Computed properties of CsMnH3 (Pm-3m)

CsMnH3 was modelled from RbVH3 (Pm-3m; itself a randomly generated crystal) by replacing V by Mn, then replacing Rb by Cs.

Method
Structure relaxed by PBEsol in the program VASP. Also run on that structure: the hybrid PBE0 (VASP). Relaxed separately: the machine-learned potential SevenNet-0.

Computing times, on virtual CPUs of a shared server
Method | k-points | One run
PBEsol (VASP) | 5×5×5 | 83 s on 1 CPU
r2SCAN (VASP) | 5×5×5 | 85 s on 8 CPUs
PBE0 (VASP) | 3×3×3 | 11 min on 2 CPUs
SevenNet-0 | n/a | under 1 s on 1 CPU
One run is the wall time to compute the 10-atom cell from scratch, at fixed geometry with those k-points, plus any analysis of its bands, orbitals and charges, which differs between methods.

A machine-learned potential finds that this structure, once disturbed, distorts and gains at least 95 meV per atom. The formation energy's elemental references include antiferromagnetic fcc Mn. Bulk CsMnH3 was computed with one antiparallel order, which can lower its symmetry. At its relaxed geometry under PBEsol, the parallel order ends about 125 meV per magnetic atom higher, and no other order was tried.

Structure
data_CsMnH3
_symmetry_space_group_name_H-M 'Pm-3m'
_symmetry_Int_Tables_number 221
_cell_length_a 4.111
_cell_length_b 4.111
_cell_length_c 4.111
_cell_angle_alpha 90
_cell_angle_beta 90
_cell_angle_gamma 90
loop_
_atom_site_label
_atom_site_fract_x
_atom_site_fract_y
_atom_site_fract_z
H1 0 0.5 0.5
Mn1 0.5 0.5 0.5
Cs1 0 0 0

Properties
Band gap (eV): PBEsol gives 1.29, PBE0 gives 3.57
Formation energy (eV/atom): PBEsol gives 0.122, SevenNet-0 gives 0.081
Volume per atom (Å³): PBEsol gives 13.90, SevenNet-0 gives 13.63
Bulk modulus (GPa): PBEsol gives 41, SevenNet-0 gives 42

In PBEsol the gap is indirect; the valence edge is mainly Mn d; the conduction edge is mainly Mn s. r2SCAN in the program VASP disagrees on the formation energy, giving −0.080 eV/atom.

Stability
At 0 K, PBEsol finds no imaginary vibration at the zone centre, though SevenNet-0 finds it unstable, with imaginary vibration at the zone centre (down to 731i cm⁻¹). In PBEsol it is unstable against its elements.